Relaxed crystal structures

EuPt2Sb2 (P4/nmm), relaxed in r2SCAN:
{"group": "P4/nmm", "origin": 2, "cell": {"a": 4.684, "c": 10.472}, "sites": [["Eu", "2c", 0.25, 0.25, 0.2391], ["Pt", "2a", 0.75, 0.25, 0], ["Sb", "2c", 0.25, 0.25, 0.8734], ["Sb", "2b", 0.75, 0.25, 0.5], ["Pt", "2c", 0.25, 0.25, 0.6244]]}

Li3EuAg2 (P6/mmm), relaxed in r2SCAN:
{"group": "P6/mmm", "cell": {"a": 5.63, "c": 4.584}, "sites": [["Eu", "1a", 0, 0, 0], ["Ag", "2c", "1/3", "2/3", 0], ["Li", "3g", 0.5, 0, 0.5]]}

EuPt2Sb (P63/mmc), relaxed in r2SCAN:
{"group": "P6_3/mmc", "cell": {"a": 4.559, "c": 9.598}, "sites": [["Sb", "2a", 0, 0, 0], ["Eu", "2c", "1/3", "2/3", 0.25], ["Pt", "4f", "1/3", "2/3", 0.5763]]}

Li3Ag2Sb (P-62m), relaxed in r2SCAN:
{"group": "P-62m", "cell": {"a": 5.234, "c": 4.511}, "sites": [["Sb", "1a", 0, 0, 0], ["Ag", "2c", "1/3", "2/3", 0], ["Li", "3g", 0.3145, 0, 0.5]]}

Li3EuAg2 (P6/mmm), relaxed in PBE:
{"group": "P6/mmm", "cell": {"a": 5.674, "c": 4.573}, "sites": [["Eu", "1a", 0, 0, 0], ["Ag", "2c", "1/3", "2/3", 0], ["Li", "3g", 0.5, 0, 0.5]]}
